Relaxed structures: R-3m PtCoO2(01-12) on Fd-3m ZnRh2O4(110)

3 cells of PtCoO2(01-12) on 1 of ZnRh2O4(110), with [01-1-1] along [1-10]; the film is strained by +0.7% and −2.3% in the plane and +1.0% along its normal. The learned potential PET-MAD placed the film on the substrate, for up to three pairs of terminations. DFT then relaxed up to 6 Å on each side of the interface, with the rest of the substrate held and the rest of the film rigid, and the same atoms of each slab alone.

The interface (15 Co, 94 O, 15 Pt, 32 Rh and 16 Zn atoms), relaxed in r2SCAN+rVV10:
172
Lattice="6.0143 0 0 0 8.5055 0 0 0 50.4" pbc="T T F"
O 6.001 5.27 7.44
Rh 0 3.436 7.603
O 0.004 1.305 7.736
Zn 0.004 6.482 8.904
Rh 1.523 1.046 8.999
Rh 4.495 1.043 8.999
O 1.389 3.115 8.994
O 4.625 3.114 8.995
O 1.591 7.599 9.092
O 4.428 7.6 9.092
Zn 3.007 4.084 9.318
O 3.01 0.962 10.407
O 6.012 1.179 10.419
Rh 0.001 3.191 10.526
Rh 3.009 7.446 10.47
O 6.014 5.229 10.64
O 3.007 5.417 10.64
Zn 3.01 2.094 12.03
O 1.388 3.271 12.006
O 4.628 3.273 12.006
Rh 1.497 5.324 12.02
Rh 4.517 5.325 12.02
O 1.62 7.358 12.019
O 4.393 7.358 12.022
Zn 0 8.476 12.008
O 0 5.234 13.402
O 3.007 5.398 13.402
Rh 0 3.19 13.518
Rh 3.007 7.442 13.518
O 3.007 0.981 13.634
O 0 1.145 13.634
Rh 1.504 1.063 15.021
Rh 4.511 1.063 15.021
O 1.388 3.107 15.021
O 4.627 3.107 15.021
Zn 3.007 4.253 15.021
Zn 0 6.379 15.021
O 1.62 7.524 15.021
O 4.395 7.524 15.021
O 3.007 0.981 16.409
O 0 1.145 16.409
Rh 0 3.19 16.525
Rh 3.007 7.442 16.525
O 0 5.234 16.641
O 3.007 5.398 16.641
Zn 0 0 18.029
Zn 3.007 2.126 18.029
O 1.388 3.272 18.029
O 4.627 3.272 18.029
Rh 1.504 5.316 18.029
Rh 4.511 5.316 18.029
O 1.62 7.36 18.029
O 4.395 7.36 18.029
O 0 5.234 19.416
O 3.007 5.398 19.416
Rh 0 3.19 19.532
Rh 3.007 7.442 19.532
O 3.007 0.981 19.648
O 0 1.145 19.648
Rh 1.504 1.063 21.036
Rh 4.511 1.063 21.036
O 1.388 3.107 21.036
O 4.627 3.107 21.036
Zn 3.007 4.253 21.036
Zn 0 6.379 21.036
O 1.62 7.524 21.036
O 4.395 7.524 21.036
O 3.007 0.981 22.423
O 0 1.145 22.423
Rh 0 3.19 22.539
Rh 3.007 7.442 22.539
O 0 5.234 22.655
O 3.007 5.398 22.655
Zn 0 0 24.043
Zn 3.007 2.126 24.043
O 1.388 3.272 24.043
O 4.627 3.272 24.043
Rh 1.504 5.316 24.043
Rh 4.511 5.316 24.043
O 1.62 7.36 24.043
O 4.395 7.36 24.043
O 0 5.234 25.43
O 3.007 5.398 25.43
Rh 0 3.19 25.546
Rh 3.007 7.442 25.546
O 3.007 0.981 25.663
O 0 1.145 25.663
Rh 1.504 1.065 27.05
O 1.397 3.096 27.026
Zn 3.016 4.194 27.023
Zn 6.007 6.407 27.023
O 1.589 7.537 27.02
O 4.399 7.53 27.009
Rh 4.521 1.064 27.061
O 4.65 3.105 27.073
O 3.006 0.961 28.419
O 0.023 1.154 28.454
Rh 2.993 7.448 28.494
Rh 0.061 3.16 28.596
O 0.033 5.182 28.593
O 2.971 5.408 28.633
O 4.577 7.27 29.681
O 1.553 3.326 29.896
Rh 4.582 5.265 29.926
O 1.54 7.404 29.904
O 4.682 3.332 29.977
Rh 1.474 5.354 29.987
Zn 3.125 2.166 30.104
Zn 6.009 0.111 30.185
O 4.296 0.941 31.191
O 2.975 5.579 31.222
Rh 3.49 7.555 31.298
O 0.231 5.514 32.275
O 0.197 2.681 32.398
O 0.227 8.396 32.356
Co 5.102 1.277 32.909
Co 5.181 4.095 32.935
Co 5.126 6.99 32.915
Pt 2.041 2.666 33.048
Pt 2.118 5.483 33.122
Pt 2.046 8.424 33.133
O 3.999 2.7 33.521
O 4.054 5.538 33.573
O 4.016 8.377 33.627
O 5.666 1.304 34.796
O 5.658 4.118 34.776
O 5.693 6.949 34.834
Co 4.547 2.705 35.337
Pt 1.532 1.309 35.441
Pt 1.529 4.127 35.383
Co 4.577 5.544 35.358
Pt 1.55 6.944 35.402
Co 4.58 8.377 35.378
O 3.451 1.292 35.94
O 3.441 4.131 35.924
O 3.469 6.955 35.931
O 5.09 2.714 37.175
O 5.093 5.544 37.19
O 5.095 8.383 37.2
Co 3.982 1.295 37.741
Pt 0.975 2.712 37.739
Co 3.982 4.13 37.741
Pt 0.975 5.547 37.739
Co 3.982 6.965 37.741
Pt 0.975 8.382 37.739
O 2.875 2.712 38.286
O 2.875 5.547 38.286
O 2.875 8.382 38.286
O 4.513 1.294 39.542
O 4.513 4.129 39.542
O 4.513 6.964 39.542
Pt 0.403 1.293 40.065
Co 3.413 2.711 40.108
Pt 0.403 4.128 40.065
Co 3.413 5.546 40.108
Pt 0.403 6.963 40.065
Co 3.413 8.381 40.108
O 2.305 1.293 40.641
O 2.305 4.128 40.641
O 2.305 6.964 40.641
O 3.932 2.71 41.934
O 3.932 5.545 41.934
O 3.932 8.38 41.934
Co 2.749 1.29 42.441
Pt 5.869 2.712 42.389
Co 2.749 4.125 42.441
Pt 5.869 5.547 42.389
Co 2.749 6.961 42.441
Pt 5.869 8.382 42.389
O 1.708 2.708 42.99
O 1.708 5.543 42.99
O 1.708 8.379 42.99

The slab of Fd-3m ZnRh2O4(110) alone (64 O, 32 Rh and 16 Zn atoms), relaxed in r2SCAN+rVV10:
112
Lattice="6.0143 0 0 0 8.5055 0 0 0 38.4" pbc="T T F"
O 6.001 5.27 7.204
Rh 0 3.436 7.366
O 0.004 1.305 7.5
Zn 0.004 6.482 8.667
Rh 1.523 1.046 8.762
Rh 4.495 1.043 8.762
O 1.389 3.115 8.758
O 4.625 3.114 8.758
O 1.591 7.599 8.855
O 4.428 7.6 8.856
Zn 3.007 4.084 9.082
O 3.01 0.962 10.171
O 6.012 1.179 10.183
Rh 3.009 7.446 10.234
Rh 0.001 3.191 10.289
O 6.014 5.229 10.403
O 3.007 5.417 10.404
Zn 3.01 2.094 11.793
O 1.388 3.271 11.77
O 4.628 3.273 11.77
Rh 1.497 5.324 11.784
Rh 4.517 5.325 11.784
O 1.62 7.358 11.783
O 4.393 7.358 11.785
Zn 0 8.476 11.771
O 0 5.234 13.165
O 3.007 5.398 13.165
Rh 0 3.19 13.281
Rh 3.007 7.442 13.281
O 3.007 0.981 13.397
O 0 1.145 13.397
Rh 1.504 1.063 14.785
Rh 4.511 1.063 14.785
O 1.388 3.107 14.785
O 4.627 3.107 14.785
Zn 3.007 4.253 14.785
Zn 0 6.379 14.785
O 1.62 7.524 14.785
O 4.395 7.524 14.785
O 3.007 0.981 16.172
O 0 1.145 16.172
Rh 0 3.19 16.288
Rh 3.007 7.442 16.288
O 0 5.234 16.404
O 3.007 5.398 16.404
Zn 0 0 17.792
Zn 3.007 2.126 17.792
O 1.388 3.272 17.792
O 4.627 3.272 17.792
Rh 1.504 5.316 17.792
Rh 4.511 5.316 17.792
O 1.62 7.36 17.792
O 4.395 7.36 17.792
O 0 5.234 19.18
O 3.007 5.398 19.18
Rh 0 3.19 19.296
Rh 3.007 7.442 19.296
O 3.007 0.981 19.412
O 0 1.145 19.412
Rh 1.504 1.063 20.799
Rh 4.511 1.063 20.799
O 1.388 3.107 20.799
O 4.627 3.107 20.799
Zn 3.007 4.253 20.799
Zn 0 6.379 20.799
O 1.62 7.524 20.799
O 4.395 7.524 20.799
O 3.007 0.981 22.187
O 0 1.145 22.187
Rh 0 3.19 22.303
Rh 3.007 7.442 22.303
O 0 5.234 22.419
O 3.007 5.398 22.419
Zn 0 0 23.806
Zn 3.007 2.126 23.806
O 1.388 3.272 23.806
O 4.627 3.272 23.806
Rh 1.504 5.316 23.806
Rh 4.511 5.316 23.806
O 1.62 7.36 23.806
O 4.395 7.36 23.806
O 0 5.234 25.194
O 3.007 5.398 25.194
Rh 0 3.19 25.31
Rh 3.007 7.442 25.31
O 3.007 0.981 25.426
O 0 1.145 25.426
Rh 1.511 1.058 26.813
Rh 4.508 1.068 26.804
O 1.405 3.1 26.796
O 4.635 3.109 26.806
Zn 3.014 4.223 26.804
Zn 0.002 6.379 26.821
O 1.622 7.524 26.813
O 4.398 7.526 26.793
O 3.009 0.964 28.18
O 6.005 1.161 28.21
Rh 0.021 3.19 28.335
Rh 3.009 7.436 28.309
O 0.037 5.204 28.418
O 3.015 5.423 28.427
O 4.624 3.301 29.697
O 1.394 3.317 29.759
Rh 4.545 5.243 29.79
Rh 1.533 5.303 29.83
O 4.456 7.282 29.75
Zn 5.239 0.633 29.854
Zn 2.954 2.241 29.86
O 1.735 7.349 29.888
O 3.776 0.931 31.047
O 3.019 5.479 31.154
Rh 3.184 7.523 31.192

The strained slab of R-3m PtCoO2(01-12) alone (15 Co, 30 O and 15 Pt atoms), relaxed in r2SCAN+rVV10:
60
Lattice="6.0143 0 0 0 8.5055 0 0 0 24" pbc="T T F"
O 0.272 2.713 6.726
O 0.272 5.549 6.726
O 0.272 8.384 6.725
Co 5.25 1.296 7.281
Pt 2.13 2.713 7.328
Co 5.25 4.131 7.28
Pt 2.13 5.548 7.328
Co 5.25 6.966 7.281
Pt 2.13 8.383 7.328
O 4.07 2.713 7.799
O 4.07 5.548 7.799
O 4.07 8.383 7.799
O 5.681 1.295 9.093
O 5.681 4.13 9.093
O 5.681 6.966 9.093
Co 4.568 2.713 9.62
Co 4.568 5.548 9.62
Co 4.568 8.383 9.62
Pt 1.559 1.295 9.652
Pt 1.559 4.13 9.652
Pt 1.559 6.966 9.652
O 3.458 1.295 10.187
O 3.458 4.13 10.187
O 3.458 6.966 10.187
O 5.097 2.712 11.45
O 5.097 5.548 11.45
O 5.097 8.383 11.45
Co 3.989 1.295 12.002
Pt 0.981 2.712 12
Co 3.989 4.13 12.002
Pt 0.981 5.547 12
Co 3.989 6.965 12.002
Pt 0.981 8.382 12
O 2.881 2.712 12.548
O 2.881 5.547 12.548
O 2.881 8.383 12.548
O 4.519 1.294 13.804
O 4.519 4.13 13.804
O 4.519 6.965 13.804
Pt 0.409 1.293 14.327
Pt 0.409 4.128 14.327
Pt 0.409 6.964 14.327
Co 3.419 2.711 14.37
Co 3.419 5.546 14.37
Co 3.419 8.381 14.37
O 2.311 1.293 14.903
O 2.311 4.129 14.903
O 2.311 6.964 14.903
O 3.938 2.71 16.196
O 3.938 5.545 16.196
O 3.938 8.38 16.196
Co 2.756 1.291 16.702
Pt 5.876 2.712 16.651
Co 2.756 4.126 16.702
Pt 5.876 5.548 16.651
Co 2.756 6.961 16.702
Pt 5.876 8.383 16.651
O 1.714 2.708 17.252
O 1.714 5.544 17.252
O 1.714 8.379 17.252

The interface (15 Co, 94 O, 15 Pt, 32 Rh and 16 Zn atoms), relaxed in r2SCAN+rVV10:
172
Lattice="6.0143 0 0 0 8.5055 0 0 0 50.4" pbc="T T F"
O 1.12 3.341 7.212
O 1.909 7.204 7.305
Rh 1.469 5.368 7.39
Zn 2.135 1.981 7.78
O 2.953 5.316 8.674
O 5.998 5.281 8.65
Rh 5.927 3.287 8.827
Rh 3.035 7.325 8.814
O 3.023 0.884 8.921
O 0.001 1.239 8.963
Rh 1.486 1.058 10.336
Rh 4.524 1.067 10.323
O 1.301 3.102 10.276
Zn 2.966 4.286 10.312
Zn 0.025 6.369 10.269
O 1.689 7.536 10.305
O 4.57 3.123 10.36
O 4.446 7.528 10.352
O 3.019 0.962 11.727
O 5.997 1.158 11.703
Rh 5.993 3.196 11.83
Rh 3.029 7.439 11.827
O 0.002 5.237 11.936
O 3.004 5.393 11.944
Zn 0 0 13.326
Zn 3.007 2.126 13.326
O 1.388 3.272 13.326
O 4.627 3.272 13.326
Rh 1.504 5.316 13.326
Rh 4.511 5.316 13.326
O 1.62 7.36 13.326
O 4.395 7.36 13.326
O 0 5.234 14.714
O 3.007 5.398 14.714
Rh 0 3.19 14.83
Rh 3.007 7.442 14.83
O 3.007 0.981 14.946
O 0 1.145 14.946
Rh 1.504 1.063 16.334
Rh 4.511 1.063 16.334
O 1.388 3.107 16.334
O 4.627 3.107 16.334
Zn 3.007 4.253 16.334
Zn 0 6.379 16.334
O 1.62 7.524 16.334
O 4.395 7.524 16.334
O 3.007 0.981 17.721
O 0 1.145 17.721
Rh 0 3.19 17.837
Rh 3.007 7.442 17.837
O 0 5.234 17.953
O 3.007 5.398 17.953
Zn 0 0 19.341
Zn 3.007 2.126 19.341
O 1.388 3.272 19.341
O 4.627 3.272 19.341
Rh 1.504 5.316 19.341
Rh 4.511 5.316 19.341
O 1.62 7.36 19.341
O 4.395 7.36 19.341
O 0 5.234 20.728
O 3.007 5.398 20.728
Rh 0 3.19 20.844
Rh 3.007 7.442 20.844
O 3.007 0.981 20.96
O 0 1.145 20.96
Rh 1.504 1.063 22.348
Rh 4.511 1.063 22.348
O 1.388 3.107 22.348
O 4.627 3.107 22.348
Zn 3.007 4.253 22.348
Zn 0 6.379 22.348
O 1.62 7.524 22.348
O 4.395 7.524 22.348
O 3.007 0.981 23.735
O 0 1.145 23.735
Rh 0 3.19 23.851
Rh 3.007 7.442 23.851
O 0 5.234 23.967
O 3.007 5.398 23.967
Zn 0 0 25.355
Zn 3.007 2.126 25.355
O 1.388 3.272 25.355
O 4.627 3.272 25.355
Rh 1.504 5.316 25.355
Rh 4.511 5.316 25.355
O 1.62 7.36 25.355
O 4.395 7.36 25.355
O 6.01 5.238 26.723
O 3.008 5.388 26.741
Rh 0.013 3.192 26.86
Rh 2.983 7.435 26.857
O 2.989 0.965 26.963
O 5.996 1.165 26.951
Rh 1.501 1.055 28.345
O 1.445 3.103 28.314
O 1.538 7.51 28.289
Rh 4.473 1.068 28.375
O 4.709 3.103 28.416
Zn 3.041 4.281 28.431
Zn 5.952 6.342 28.353
O 4.285 7.534 28.443
O 2.961 0.902 29.701
O 6.012 1.198 29.706
Rh 0.082 3.314 29.864
O 6.012 5.277 29.926
Rh 2.865 7.353 29.866
O 3.071 5.367 29.997
Zn 5.431 0.111 31.085
O 4.908 3.441 31.386
Rh 4.535 5.359 31.403
O 4.021 7.422 31.452
O 1.941 0.712 32.608
O 1.878 3.53 32.574
O 1.893 6.403 32.56
Co 2.927 4.967 33.103
Co 3.035 7.776 33.119
Co 2.949 2.138 33.169
Pt 5.993 3.519 33.235
Pt 0.107 0.709 33.321
Pt 0.065 6.415 33.277
O 4.144 0.719 33.741
O 4.066 3.56 33.764
O 4.11 6.363 33.788
O 2.476 2.134 34.989
O 2.456 4.972 35.027
O 2.473 7.816 34.979
Co 3.587 0.718 35.536
Pt 0.586 2.163 35.579
Co 3.563 3.562 35.552
Pt 0.571 4.962 35.562
Co 3.564 6.388 35.556
Pt 0.592 7.805 35.618
O 4.691 2.15 36.115
O 4.672 4.971 36.112
O 4.688 7.806 36.123
O 3.046 0.728 37.368
O 3.043 3.561 37.379
O 3.043 6.398 37.382
Pt 1.147 0.727 37.924
Co 4.154 2.145 37.926
Pt 1.147 3.562 37.924
Co 4.154 4.981 37.926
Pt 1.147 6.397 37.924
Co 4.154 7.816 37.926
O 5.261 0.727 38.471
O 5.261 3.562 38.471
O 5.261 6.398 38.471
O 3.623 2.145 39.727
O 3.623 4.98 39.727
O 3.623 7.815 39.727
Co 4.723 0.726 40.293
Pt 1.72 2.144 40.25
Co 4.723 3.561 40.293
Pt 1.72 4.979 40.25
Co 4.723 6.397 40.293
Pt 1.72 7.814 40.25
O 5.831 2.144 40.826
O 5.831 4.979 40.826
O 5.831 7.814 40.826
O 4.204 0.725 42.119
O 4.204 3.56 42.119
O 4.204 6.396 42.119
Pt 2.267 0.728 42.574
Co 5.387 2.141 42.626
Pt 2.267 3.563 42.574
Co 5.387 4.976 42.626
Pt 2.267 6.398 42.574
Co 5.387 7.811 42.626
O 0.414 0.724 43.175
O 0.414 3.559 43.175
O 0.414 6.394 43.175

The slab of Fd-3m ZnRh2O4(110) alone (64 O, 32 Rh and 16 Zn atoms), relaxed in r2SCAN+rVV10:
112
Lattice="6.0143 0 0 0 8.5055 0 0 0 38.4" pbc="T T F"
O 1.12 3.341 7.072
Rh 1.469 5.368 7.25
O 1.909 7.204 7.164
Zn 2.135 1.981 7.639
O 2.953 5.316 8.533
O 5.998 5.281 8.51
Rh 5.927 3.287 8.686
Rh 3.035 7.325 8.673
O 3.023 0.884 8.78
O 0.001 1.239 8.822
O 1.301 3.102 10.135
Zn 0.025 6.369 10.128
Rh 1.486 1.058 10.195
Rh 4.524 1.067 10.182
O 4.57 3.123 10.219
Zn 2.966 4.286 10.172
O 1.689 7.536 10.165
O 4.446 7.528 10.211
O 3.019 0.962 11.587
O 5.997 1.158 11.562
Rh 5.993 3.196 11.69
Rh 3.029 7.439 11.686
O 0.002 5.237 11.795
O 3.004 5.393 11.803
Zn 0 0 13.186
Zn 3.007 2.126 13.186
O 1.388 3.272 13.186
O 4.627 3.272 13.186
Rh 1.504 5.316 13.186
Rh 4.511 5.316 13.186
O 1.62 7.36 13.186
O 4.395 7.36 13.186
O 0 5.234 14.573
O 3.007 5.398 14.573
Rh 0 3.19 14.689
Rh 3.007 7.442 14.689
O 3.007 0.981 14.805
O 0 1.145 14.805
Rh 1.504 1.063 16.193
Rh 4.511 1.063 16.193
O 1.388 3.107 16.193
O 4.627 3.107 16.193
Zn 3.007 4.253 16.193
Zn 0 6.379 16.193
O 1.62 7.524 16.193
O 4.395 7.524 16.193
O 3.007 0.981 17.58
O 0 1.145 17.58
Rh 0 3.19 17.696
Rh 3.007 7.442 17.696
O 0 5.234 17.812
O 3.007 5.398 17.812
Zn 0 0 19.2
Zn 3.007 2.126 19.2
O 1.388 3.272 19.2
O 4.627 3.272 19.2
Rh 1.504 5.316 19.2
Rh 4.511 5.316 19.2
O 1.62 7.36 19.2
O 4.395 7.36 19.2
O 0 5.234 20.588
O 3.007 5.398 20.588
Rh 0 3.19 20.704
Rh 3.007 7.442 20.704
O 3.007 0.981 20.82
O 0 1.145 20.82
Rh 1.504 1.063 22.207
Rh 4.511 1.063 22.207
O 1.388 3.107 22.207
O 4.627 3.107 22.207
Zn 3.007 4.253 22.207
Zn 0 6.379 22.207
O 1.62 7.524 22.207
O 4.395 7.524 22.207
O 3.007 0.981 23.595
O 0 1.145 23.595
Rh 0 3.19 23.711
Rh 3.007 7.442 23.711
O 0 5.234 23.827
O 3.007 5.398 23.827
Zn 0 0 25.214
Zn 3.007 2.126 25.214
O 1.388 3.272 25.214
O 4.627 3.272 25.214
Rh 1.504 5.316 25.214
Rh 4.511 5.316 25.214
O 1.62 7.36 25.214
O 4.395 7.36 25.214
O 6.013 5.239 26.596
O 3.008 5.393 26.604
Rh 0.024 3.193 26.714
Rh 2.982 7.433 26.713
O 2.987 0.965 26.832
O 0.008 1.165 26.816
Rh 1.513 1.057 28.219
Rh 4.489 1.071 28.207
O 1.45 3.101 28.169
O 4.697 3.108 28.232
Zn 5.958 6.345 28.227
O 1.545 7.507 28.164
Zn 3.027 4.259 28.273
O 4.308 7.522 28.267
O 3.009 0.892 29.581
O 6.013 1.236 29.612
Rh 0.016 3.292 29.73
Rh 2.902 7.348 29.714
O 5.92 5.29 29.86
O 2.97 5.365 29.883
Zn 5.078 0.213 30.785
Rh 4.453 5.23 31.127
O 4.792 3.359 31.183
O 4.141 7.281 31.29

The interface (15 Co, 94 O, 15 Pt, 32 Rh and 16 Zn atoms), relaxed in r2SCAN+rVV10:
172
Lattice="6.0143 0 0 0 8.5055 0 0 0 50.4" pbc="T T F"
Rh 6.014 3.13 7.19
O 0.002 1.215 7.402
O 3.007 1.213 7.507
Rh 1.532 1.063 8.703
Rh 4.483 1.061 8.703
O 1.361 3.161 8.73
O 4.654 3.16 8.729
O 1.627 7.588 8.847
O 4.389 7.587 8.846
Zn 3.008 4.035 9.107
Zn 0.002 6.809 9.282
O 0.003 1.149 10.143
O 3.008 0.99 10.159
Rh 0.001 3.187 10.258
Rh 3.008 7.467 10.27
O 6.013 5.239 10.419
O 3.007 5.412 10.415
Zn 0.002 0.042 11.781
Zn 3.008 2.091 11.789
O 1.38 3.263 11.769
O 4.635 3.265 11.769
Rh 1.502 5.316 11.803
Rh 4.512 5.318 11.803
O 1.606 7.358 11.796
O 4.408 7.358 11.799
O 0 5.234 13.174
O 3.007 5.398 13.174
Rh 0 3.19 13.29
Rh 3.007 7.442 13.29
O 3.007 0.981 13.406
O 0 1.145 13.406
Rh 1.504 1.063 14.794
Rh 4.511 1.063 14.794
O 1.388 3.107 14.794
O 4.627 3.107 14.794
Zn 3.007 4.253 14.794
Zn 0 6.379 14.794
O 1.62 7.524 14.794
O 4.395 7.524 14.794
O 3.007 0.981 16.182
O 0 1.145 16.182
Rh 0 3.19 16.298
Rh 3.007 7.442 16.298
O 0 5.234 16.414
O 3.007 5.398 16.414
Zn 0 0 17.801
Zn 3.007 2.126 17.801
O 1.388 3.272 17.801
O 4.627 3.272 17.801
Rh 1.504 5.316 17.801
Rh 4.511 5.316 17.801
O 1.62 7.36 17.801
O 4.395 7.36 17.801
O 0 5.234 19.189
O 3.007 5.398 19.189
Rh 0 3.19 19.305
Rh 3.007 7.442 19.305
O 3.007 0.981 19.421
O 0 1.145 19.421
Rh 1.504 1.063 20.808
Rh 4.511 1.063 20.808
O 1.388 3.107 20.808
O 4.627 3.107 20.808
Zn 3.007 4.253 20.808
Zn 0 6.379 20.808
O 1.62 7.524 20.808
O 4.395 7.524 20.808
O 3.007 0.981 22.196
O 0 1.145 22.196
Rh 0 3.19 22.312
Rh 3.007 7.442 22.312
O 0 5.234 22.428
O 3.007 5.398 22.428
Zn 0 0 23.815
Zn 3.007 2.126 23.815
O 1.388 3.272 23.815
O 4.627 3.272 23.815
Rh 1.504 5.316 23.815
Rh 4.511 5.316 23.815
O 1.62 7.36 23.815
O 4.395 7.36 23.815
O 0 5.234 25.203
O 3.007 5.398 25.203
Rh 0 3.19 25.319
Rh 3.007 7.442 25.319
O 3.007 0.981 25.435
O 0 1.145 25.435
Rh 1.498 1.071 26.808
Rh 4.508 1.073 26.808
O 1.381 3.112 26.832
O 4.617 3.113 26.819
Zn 3.003 4.264 26.83
Zn 6.012 6.344 26.831
O 1.606 7.522 26.795
O 4.41 7.525 26.823
O 3.001 0.984 28.188
O 6.006 1.179 28.191
Rh 2.983 7.435 28.295
Rh 5.999 3.218 28.377
O 5.994 5.253 28.479
O 2.999 5.387 28.454
Zn 2.995 2.471 29.458
Zn 5.917 8.304 29.503
O 1.537 7.381 29.677
O 1.362 3.313 29.798
O 4.612 3.347 29.8
Rh 1.47 5.303 29.891
Rh 4.502 5.347 29.905
O 4.29 7.444 29.859
O 2.999 5.491 31.127
O 0 5.557 31.224
Rh 2.792 7.455 31.326
O 1.501 1.127 32.641
O 1.54 3.908 32.679
O 1.611 6.894 32.839
Co 0.463 5.366 33.093
Pt 3.393 1.122 33.219
Co 0.471 2.557 33.215
Pt 3.373 3.933 33.318
Co 0.464 8.25 33.286
Pt 3.464 6.807 33.582
O 5.332 3.978 33.738
O 5.31 1.139 33.765
O 5.391 6.793 33.815
O 0.929 2.542 35.032
O 0.951 5.365 35.035
O 0.942 8.237 35.097
Co 5.83 1.138 35.599
Pt 2.829 2.543 35.604
Co 5.847 3.969 35.575
Co 5.872 6.785 35.612
Pt 2.824 5.341 35.686
Pt 2.831 8.256 35.692
O 4.726 2.552 36.164
O 4.745 5.371 36.18
O 4.74 8.221 36.187
O 0.354 1.129 37.429
O 0.356 3.959 37.423
O 0.356 6.795 37.443
Pt 2.254 1.124 37.986
Co 5.261 2.543 37.988
Pt 2.254 3.96 37.986
Co 5.261 5.378 37.988
Pt 2.254 6.795 37.986
Co 5.261 8.213 37.988
O 4.154 1.125 38.534
O 4.154 3.96 38.534
O 4.154 6.795 38.534
O 5.792 2.542 39.79
O 5.792 5.377 39.79
O 5.792 8.212 39.79
Pt 1.681 2.541 40.313
Pt 1.681 5.376 40.313
Pt 1.681 8.211 40.313
Co 4.692 1.124 40.356
Co 4.692 3.959 40.356
Co 4.692 6.794 40.356
O 3.584 2.541 40.889
O 3.584 5.376 40.889
O 3.584 8.212 40.889
O 5.211 1.123 42.182
O 5.211 3.958 42.182
O 5.211 6.793 42.182
Pt 1.134 1.125 42.637
Pt 1.134 3.96 42.637
Pt 1.134 6.795 42.637
Co 4.028 2.538 42.688
Co 4.028 5.374 42.688
Co 4.028 8.209 42.688
O 2.987 1.121 43.237
O 2.987 3.956 43.237
O 2.987 6.791 43.237

The slab of Fd-3m ZnRh2O4(110) alone (64 O, 32 Rh and 16 Zn atoms), relaxed in r2SCAN+rVV10:
112
Lattice="6.0143 0 0 0 8.5055 0 0 0 38.4" pbc="T T F"
Rh 6.014 3.13 7.086
O 0.002 1.215 7.297
O 3.007 1.213 7.403
Rh 1.532 1.063 8.599
Rh 4.483 1.061 8.598
O 1.361 3.161 8.626
O 4.654 3.16 8.624
O 1.627 7.588 8.742
O 4.389 7.587 8.742
Zn 3.008 4.035 9.002
Zn 0.002 6.809 9.177
O 0.003 1.149 10.039
O 3.008 0.99 10.054
Rh 0.001 3.187 10.153
Rh 3.008 7.467 10.165
O 6.013 5.239 10.314
O 3.007 5.412 10.31
Zn 0.002 0.042 11.676
Zn 3.008 2.091 11.684
O 1.38 3.263 11.664
O 4.635 3.265 11.664
Rh 1.502 5.316 11.698
Rh 4.512 5.318 11.698
O 1.606 7.358 11.692
O 4.408 7.358 11.694
O 0 5.234 13.07
O 3.007 5.398 13.07
Rh 0 3.19 13.186
Rh 3.007 7.442 13.186
O 3.007 0.981 13.302
O 0 1.145 13.302
Rh 1.504 1.063 14.689
Rh 4.511 1.063 14.689
O 1.388 3.107 14.689
O 4.627 3.107 14.689
Zn 3.007 4.253 14.689
Zn 0 6.379 14.689
O 1.62 7.524 14.689
O 4.395 7.524 14.689
O 3.007 0.981 16.077
O 0 1.145 16.077
Rh 0 3.19 16.193
Rh 3.007 7.442 16.193
O 0 5.234 16.309
O 3.007 5.398 16.309
Zn 0 0 17.696
Zn 3.007 2.126 17.696
O 1.388 3.272 17.696
O 4.627 3.272 17.696
Rh 1.504 5.316 17.696
Rh 4.511 5.316 17.696
O 1.62 7.36 17.696
O 4.395 7.36 17.696
O 0 5.234 19.084
O 3.007 5.398 19.084
Rh 0 3.19 19.2
Rh 3.007 7.442 19.2
O 3.007 0.981 19.316
O 0 1.145 19.316
Rh 1.504 1.063 20.704
Rh 4.511 1.063 20.704
O 1.388 3.107 20.704
O 4.627 3.107 20.704
Zn 3.007 4.253 20.704
Zn 0 6.379 20.704
O 1.62 7.524 20.704
O 4.395 7.524 20.704
O 3.007 0.981 22.091
O 0 1.145 22.091
Rh 0 3.19 22.207
Rh 3.007 7.442 22.207
O 0 5.234 22.323
O 3.007 5.398 22.323
Zn 0 0 23.711
Zn 3.007 2.126 23.711
O 1.388 3.272 23.711
O 4.627 3.272 23.711
Rh 1.504 5.316 23.711
Rh 4.511 5.316 23.711
O 1.62 7.36 23.711
O 4.395 7.36 23.711
O 0 5.234 25.098
O 3.007 5.398 25.098
Rh 0 3.19 25.214
Rh 3.007 7.442 25.214
O 3.007 0.981 25.33
O 0 1.145 25.33
Rh 1.504 1.064 26.702
Rh 4.51 1.064 26.702
O 1.397 3.107 26.716
O 4.617 3.107 26.716
Zn 3.007 4.287 26.724
Zn 0 6.355 26.717
O 1.621 7.518 26.724
O 4.394 7.518 26.724
O 3.007 0.979 28.079
O 0 1.163 28.088
Rh 3.007 7.436 28.245
Rh 0 3.215 28.253
O 3.007 5.401 28.348
O 0 5.257 28.358
Zn 3.007 2.524 29.214
Zn 0 8.238 29.366
O 1.394 3.339 29.65
O 4.62 3.339 29.649
Rh 1.486 5.309 29.798
Rh 4.528 5.309 29.798
O 1.649 7.403 29.754
O 4.365 7.403 29.754
O 0 5.53 30.974
O 3.007 5.416 31.099
Rh 3.007 7.303 31.396
